Relaxed surfaces of ScBC (P63/mmc)

Miller indices refer to the conventional cell with roughly a = 2.9 Å, c = 7.3 Å. A slab's termination, or an adsorbate's site, needn't be the most stable one. Unless it was free, the lattice is the bulk crystal's, which may come from another functional.

A (0001) slab (8 B, 8 C and 8 Sc atoms), relaxed in r2SCAN:
24
Lattice="2.9099 0 0 0 5.0401 0 0 0 29.5184" pbc="T T F"
Sc 0 0.093 7.554
B 1.455 0.878 9.274
C 0 1.681 9.321
B 0 3.32 9.251
C 1.455 4.183 9.277
Sc 1.455 2.522 11.137
Sc 0 5.039 11.108
C 1.455 0.842 12.931
B 0 1.68 12.942
C 0 3.36 12.937
B 1.455 4.2 12.933
Sc 0 0 14.759
Sc 1.455 2.52 14.759
B 1.455 0.84 16.586
C 0 1.68 16.582
B 0 3.36 16.577
C 1.455 4.198 16.587
Sc 0 0.001 18.411
Sc 1.455 2.518 18.382
C 1.455 0.858 20.241
C 0 3.359 20.198
B 1.455 4.162 20.245
B 0 1.72 20.267
Sc 0 4.947 21.965

A (0001) slab with BC beyond the crystal's formula (4 B, 4 C and 3 Sc atoms), relaxed in r2SCAN:
11
Lattice="2.9099 0 0 -1.455 2.5201 0 0 0 25.8638" pbc="T T F"
B 1.455 0.84 7.44
C 0 1.68 7.549
Sc 0 0 9.313
C 1.455 0.84 11.093
B 0 1.68 11.11
Sc 0 0 12.932
B 1.455 0.84 14.754
C 0 1.68 14.77
Sc 0 0 16.551
C 1.455 0.84 18.315
B 0 1.68 18.424
